Relaxed structures: amorphous Si20As15S65

A learned potential made each cell by melting and quenching, and set its density. DFT then relaxed only the atoms.

A cell of the glass (12 As, 52 S and 16 Si atoms), relaxed in r2SCAN-D3:
80
Lattice="13.4031 0 0 0 13.4031 0 0 0 13.4031" pbc="T T T"
S 5.235 7.143 0.177
As 4.501 9.261 0.341
S 12.039 1.157 0.468
Si 6.973 1.873 0.537
As 7.678 10.677 0.681
S 2.297 8.977 0.9
S 5.666 3.484 0.969
S 6.08 13.382 0.997
S 1.72 13.1 1.154
S 8.349 5.819 1.516
Si 13.098 13.295 1.809
S 8.59 2.286 1.853
Si 7.389 4.032 2.139
S 12.044 11.468 2.136
S 8.675 11.22 2.63
S 2.681 3.162 3.062
As 6.923 6.722 3.056
As 1.223 6.122 3.67
S 5.526 9.759 3.703
S 13.248 0.572 3.819
As 6.798 11.66 3.89
S 6.801 4.627 4.08
S 1.13 3.876 4.197
S 3.36 6.611 4.225
Si 12.305 12.093 4.155
S 5.577 1.645 4.311
S 8.425 7.827 4.324
As 3.985 3.173 4.96
Si 6.888 9.046 5.205
S 13.339 10.614 5.289
S 10.613 12.346 5.419
S 4.887 0.14 5.598
S 0.458 6.861 5.682
As 2.822 1.112 5.822
S 7.579 10.919 5.903
Si 2.528 7.117 6.135
S 9.1 3.56 6.459
Si 11.617 10.813 6.524
S 6.091 7.743 6.658
S 2.809 9.165 6.656
As 7.7 1.777 6.779
S 10.451 9.042 6.851
S 12.274 2.442 7.482
S 3.314 5.801 7.613
S 6.014 3.091 7.674
As 4.717 9.099 7.861
S 2.754 1.461 8.044
Si 10.222 2.744 8.061
S 9.029 1.051 8.511
S 12.055 11.279 8.552
Si 4.731 1.786 8.755
Si 10.743 9.618 8.878
As 3.691 7.299 9.286
S 5.765 0.015 9.417
Si 12.539 3.09 9.492
S 10.589 3.912 9.827
S 0.724 4.452 9.797
S 8.908 10.169 9.823
S 11.517 7.926 9.938
S 5.575 6.289 10.004
S 12.786 1.194 10.482
S 4.323 2.661 10.663
S 1.209 9.161 11.002
Si 5.66 1.121 11.239
Si 12.549 8.973 11.468
S 4.849 9.511 11.474
As 6.285 7.726 11.602
Si 9.617 10.453 11.834
S 7.551 1.845 11.896
S 11.715 10.889 11.861
As 0.403 4.702 12.061
Si 0.216 1.328 12.421
S 2.233 5.987 12.469
S 1.338 12.915 12.514
S 8.582 12.128 12.592
Si 1.337 7.914 12.745
S 4.665 0.105 12.881
S 1.547 2.922 12.879
S 12.664 7.737 13.211
S 9.069 8.996 13.282

A cell of the glass (12 As, 52 S and 16 Si atoms), relaxed in r2SCAN-D3:
80
Lattice="13.4031 0 0 0 13.4031 0 0 0 13.4031" pbc="T T T"
As 12.303 1.522 0.059
As 10.504 5.929 0.143
S 7.135 2.832 0.194
S 0.44 3.188 0.305
Si 5.589 4.29 0.366
S 12.744 10.292 0.388
S 2.538 10.842 0.564
S 5.401 13.184 0.789
S 6.268 6.094 1.269
S 5.579 9.702 1.425
Si 5.783 1.757 1.46
S 4.178 3.149 1.5
Si 0.803 10.993 1.778
Si 13.305 3.862 2.233
S 10.487 6.872 2.218
S 0.365 5.944 2.42
S 11.221 3.445 2.485
As 7.586 9.515 2.496
S 0.547 12.918 2.636
S 7.998 11.739 2.823
Si 6.103 12.71 2.768
S 6.476 1.31 3.431
As 4.583 9.656 3.479
S 0.742 9.807 3.561
S 1.126 3.138 3.839
As 10.78 5.258 3.785
S 3.495 5.982 3.865
S 4.584 11.879 4.007
Si 1.509 5.223 4.067
S 8.547 4.811 4.166
Si 0.119 11.687 4.336
S 6.521 8.918 4.414
S 11.478 11.842 4.914
S 9.316 1.464 5.218
As 5.287 3.92 5.562
Si 8.703 3.443 5.79
S 3.996 1.965 5.856
S 1.035 5.955 5.995
As 3.177 6.773 5.974
S 1.075 12.18 6.164
Si 12.453 12.591 6.665
S 12.477 1.309 6.78
S 8.632 11.288 6.769
Si 10.422 1.749 7.012
S 6.961 3.411 7.004
S 4.431 5.274 7.132
S 2.521 2.36 7.186
S 10.252 3.858 7.222
S 3.238 10.64 8.018
S 5.972 12.751 8.181
S 6.314 9.058 8.26
Si 7.229 11.012 8.359
S 11.805 11.559 8.418
Si 9.731 12.114 8.422
S 9.533 0.821 8.717
As 3.59 2.271 9.19
Si 4.263 12.083 9.239
Si 4.435 9.419 9.281
S 8.89 7.068 9.586
S 3.467 7.547 9.678
S 0.171 6.656 9.885
S 8.617 11.221 10.006
S 3.108 0.201 10.093
As 0.274 1.527 10.089
S 10.488 5.902 10.13
S 1.885 3.142 10.36
S 12.174 3.185 10.575
Si 1.573 7.979 10.67
S 1.07 10.073 10.698
S 4.782 10.793 10.876
As 11.806 7.235 11.439
As 7.919 6.552 11.561
S 6.406 8.186 11.759
S 10.882 2.365 11.899
S 0.132 0.338 12.024
S 4.723 5.088 12.008
S 1.609 7.658 12.8
S 9.444 7.737 12.797
Si 1.135 9.731 12.784
As 4.93 7.109 13.115

A cell of the glass (12 As, 52 S and 16 Si atoms), relaxed in r2SCAN-D3:
80
Lattice="13.4031 0 0 0 13.4031 0 0 0 13.4031" pbc="T T T"
Si 3.048 4.901 0.248
S 7.202 3.358 0.549
S 1.098 4.507 0.991
S 2.693 11.019 1.123
S 6.313 0.081 1.219
As 8.114 1.499 1.397
S 5.773 8.846 1.372
S 12.585 10.557 1.613
S 4.519 5.2 1.775
S 8.707 6.787 1.754
S 1.373 7.871 1.793
Si 5.587 3.392 1.914
As 4.538 1.173 1.978
Si 1.147 9.956 2.16
S 11.183 2.829 2.443
Si 7.402 8.247 2.604
S 10.286 12.839 2.886
S 8.526 9.935 3.236
Si 12.099 11.834 3.279
As 4.672 8.778 3.37
S 13.382 0.093 3.538
Si 11.475 1.171 3.521
S 7.893 2.156 3.74
S 6.667 3.714 3.845
S 6.313 7.399 4.232
S 1.672 10.443 4.173
S 4.926 0.987 4.258
S 5.222 10.781 4.324
S 4.528 2.863 4.696
Si 7.279 10.591 4.85
S 12.258 4.635 4.881
S 0.342 7.562 5.044
S 11.655 10.575 4.98
Si 0.109 9.644 5.414
S 10.943 1.315 5.645
S 7.93 12.481 5.557
S 10.519 7.295 6.372
As 11.408 3.314 6.509
As 12.549 6.259 6.482
S 9.182 4.034 6.629
S 2.982 5.256 6.629
S 7.628 9.418 6.587
S 3.713 8.649 7.097
S 0.472 10.41 7.373
As 8.437 11.33 7.477
As 4.892 4.432 7.632
Si 9.555 5.854 7.624
S 4.653 0.97 7.87
Si 3.166 6.807 8.07
Si 2.087 9.354 8.271
S 7.745 6.68 8.386
As 6.839 0.605 8.492
S 6.603 11.815 8.784
S 4.152 2.666 8.898
S 1.465 7.515 9.167
S 4.581 5.886 9.356
S 10.591 5.647 9.516
S 2.971 10.806 9.588
S 9.75 9.047 9.831
S 11.184 1.731 9.869
Si 9.042 7.036 10.043
S 7.794 3.337 10.186
As 6.544 1.522 10.8
Si 9.446 2.287 11.008
S 0.154 4.221 10.995
S 1.586 11.033 11.113
Si 12.144 2.704 11.5
S 8.432 0.514 11.633
S 7.952 6.638 11.835
As 10.739 9.574 11.813
S 3.292 3.156 12.428
S 10.413 3.397 12.536
S 3.283 6.669 12.504
Si 1.149 3.274 12.635
As 2.927 9.913 12.583
S 0.023 1.49 12.736
S 11.196 7.518 12.697
As 1.418 7.905 12.938
S 8.921 9.794 13.178
Si 9.149 7.682 13.275

A cell of the glass (12 As, 52 S and 16 Si atoms), relaxed in r2SCAN-D3:
80
Lattice="13.4031 0 0 0 13.4031 0 0 0 13.4031" pbc="T T T"
Si 10.643 12.701 0.06
S 9.116 11.331 0.648
S 2.93 8.88 0.658
Si 1.03 7.931 0.814
S 2.851 12.423 1.056
S 1.739 6.018 1.479
S 10.46 0.697 1.657
As 5.38 6.424 1.764
S 7.008 8.032 1.884
S 13 8.856 2.082
S 11.982 5.463 2.277
Si 9.212 12.525 2.408
S 6.493 4.539 2.451
As 2.872 11.196 2.945
S 7.298 13.036 3.205
As 9.998 5.846 3.296
Si 12.639 7.174 3.385
S 2.049 2.404 3.759
S 0.893 11.936 3.816
S 4.698 6.794 3.912
S 10.007 11.514 4.11
S 3.961 12.581 4.407
As 0.169 3.054 4.496
S 9.969 3.85 4.578
As 5.856 4.98 4.572
S 1.019 6.879 4.577
S 10.897 7.52 4.553
Si 7.976 11.727 4.761
S 6.962 9.851 4.926
S 12.416 0.917 4.989
S 7.596 6.219 5.515
As 2.139 12.158 5.682
As 10.559 1.375 5.888
As 2.968 3.795 5.926
S 2.67 9.867 5.932
Si 8.815 4.644 6.2
S 0.783 3.76 6.548
S 0.42 7.223 6.531
S 7.752 12.395 6.764
S 3.811 1.897 6.911
S 12.766 10.696 6.94
Si 0.972 9.25 6.993
Si 7.073 10.356 6.988
S 7.884 2.985 7.164
S 10.086 5.306 7.785
S 3.684 5.009 7.933
S 11.2 1.962 7.974
S 8.407 9.15 8.128
S 5.306 10.096 8.131
Si 9.608 3.303 8.424
Si 3.758 3.072 8.689
S 1.206 9.141 9.126
Si 13.088 10.628 9.051
S 1.946 2.463 9.695
As 6.803 9.404 9.721
S 0.225 12.523 9.905
S 5.428 2.806 10.029
S 11.391 10.196 10.26
S 4.158 12.928 10.37
S 9.22 3.204 10.478
As 7.848 5.05 10.456
S 7.553 11.447 10.473
S 9.341 6.701 11.001
Si 12.031 12.005 11.206
Si 4.763 1.3 11.406
S 10.46 0.028 11.468
Si 5.82 12.133 11.477
Si 2.245 3.347 11.596
S 3.019 5.344 11.612
S 0.159 7.353 12.35
S 6.407 0.511 12.513
S 0.356 3.711 12.553
S 7.281 4.747 12.634
S 5.163 10.448 12.592
S 3.388 2.054 12.845
Si 1.283 5.6 12.808
As 2.916 10.827 12.853
As 8.863 6.315 13.176
S 7.553 8.145 13.313
S 12.569 11.777 13.258

A cell of the glass (12 As, 52 S and 16 Si atoms), relaxed in r2SCAN-D3:
80
Lattice="13.4031 0 0 0 13.4031 0 0 0 13.4031" pbc="T T T"
S 7.817 5.316 0.056
As 9.842 6.163 0.746
S 4.946 11.738 0.671
S 7.927 9.67 0.987
As 6.302 6.621 1.119
S 2.664 9.171 1.37
S 4.684 5.092 1.735
S 10.826 4.364 1.75
As 6.792 11.403 1.978
Si 3.908 10.676 2.195
As 1.002 10.153 2.617
S 9.222 6.976 2.807
S 7.725 3.856 3.281
S 2.448 11.752 3.324
S 5.571 10.125 3.41
As 13.397 7.094 3.47
As 9.736 4.942 3.644
S 1.615 5.493 3.597
S 9.545 1.174 3.948
S 1.013 8.859 4.495
S 13.329 2.627 4.819
Si 8.148 2.514 4.852
S 11.981 12.418 4.917
Si 0.455 4.685 5.172
S 8.509 11.586 5.163
S 12.341 6.176 5.27
Si 10.006 13.084 5.396
S 6.308 1.756 5.629
S 8 8.178 5.637
S 5.631 5.208 6.17
S 3.063 1.476 6.3
S 11.037 9.294 6.304
Si 9.015 9.908 6.404
Si 1.141 2.378 6.55
S 8.796 3.538 6.631
As 12.312 11.132 6.728
S 4.902 8.593 6.814
Si 6.66 3.465 6.881
S 1.371 4.429 7.073
S 10.198 0.503 7.353
Si 6.933 8.377 7.468
S 3.058 11.894 7.727
Si 2.453 0.489 8.093
S 0.391 1.052 8.056
S 1.763 8.821 8.155
S 10.759 12.1 8.175
Si 5.576 5.547 8.272
S 7.979 10.044 8.28
Si 3.766 8.195 8.574
S 6.063 3.576 8.929
S 7.121 6.868 8.946
S 6.64 0.411 8.951
S 3.721 6.151 9.132
Si 2.498 10.518 9.273
S 11.932 9.078 9.784
S 3.207 1.277 9.914
S 4.23 9.577 10.134
S 8.015 12.931 10.153
S 11.504 1.905 10.348
S 0.338 4.877 10.393
As 4.95 13.315 10.42
S 1.131 11.185 10.726
As 9.439 2.762 10.844
As 0.404 8.972 11.068
Si 12.299 3.609 11.328
S 10.465 4.691 11.528
Si 10.918 9.493 11.607
S 9.176 8.287 11.681
S 5.744 1.383 11.974
S 10.044 11.385 12.03
S 3.395 3.929 12.083
Si 1.368 4.535 12.238
As 8.067 10.208 12.202
As 7.614 0.235 12.379
S 5.051 7.143 12.66
S 9.045 1.879 12.897
S 12.544 9.177 12.952
S 0.016 3.113 13.078
Si 3.721 5.641 13.343
S 1.669 6.299 13.4

A cell of the glass (12 As, 52 S and 16 Si atoms), relaxed in r2SCAN-D3:
80
Lattice="13.4031 0 0 0 13.4031 0 0 0 13.4031" pbc="T T T"
S 8.372 1.736 0.309
Si 6.494 2.754 0.258
S 10.511 4.493 0.486
As 10.584 10.629 0.509
S 9.866 8.459 0.641
S 0.631 8.312 0.663
S 8.417 11.372 0.681
S 11.993 0.187 0.838
S 6.287 8.462 1.062
S 0.905 6.387 1.427
Si 8.154 9.413 1.446
Si 4.193 1.922 1.6
S 2.159 2.523 1.617
S 1.085 11.875 1.885
S 5.606 3.472 2.056
S 2.82 6.772 2.157
As 2.239 9.011 2.166
S 11.219 10.725 2.709
As 12.487 12.559 2.806
S 4.127 0.364 3.045
Si 6.288 8.367 3.192
As 2.034 1.221 3.504
S 8.117 9.365 3.597
As 9.541 2.771 3.669
S 10.224 6.189 3.815
S 7.358 0.554 3.948
As 12.758 7.872 3.91
S 6.079 6.421 3.998
S 4.63 9.328 4.137
S 1.171 9.199 4.21
S 9.374 0.599 4.294
S 11.7 3.034 4.401
S 0.173 5.898 4.834
S 2.503 2.923 4.89
As 6.446 2.409 5.027
Si 11.637 5.078 4.997
As 4.413 7.345 5.245
S 8.34 3.503 5.472
S 11.668 8.737 5.731
As 9.93 7.273 5.814
S 1.866 13.156 6.492
As 13.371 0.989 6.704
As 2.22 1.923 6.924
S 10.818 5.452 6.922
S 4.224 4.742 6.985
S 5.61 7.996 7.121
S 6.083 1.643 7.201
S 10.067 12.668 7.811
Si 5.572 3.464 8.099
Si 5.375 6.163 8.131
S 7.107 4.936 8.404
S 5.064 11.61 8.443
S 12.979 11.082 8.751
S 12.897 1.157 8.939
Si 11.751 12.794 9.116
S 1.546 4.495 9.305
Si 9.101 12.405 9.7
S 8.177 10.481 9.833
S 4.633 2.93 9.953
S 4.416 6.55 9.998
S 2.416 9.7 9.963
Si 6.464 11.72 10.048
Si 3.751 11.35 10.091
S 7.427 0.217 10.18
Si 3.441 4.679 10.295
Si 1.028 11.281 10.3
S 2.352 12.956 10.292
S 10.027 3.417 10.873
S 10.737 12.774 11.001
Si 0.862 4.522 11.319
S 12.664 5.936 11.497
S 5.181 11.225 11.67
S 13.25 2.823 12.123
Si 11.609 4.182 12.094
S 0.099 11.061 12.206
S 2.733 4.79 12.307
S 7.082 4.447 12.502
Si 8.99 3.525 12.728
S 4.953 1.391 13.082
As 0.62 12.966 13.354
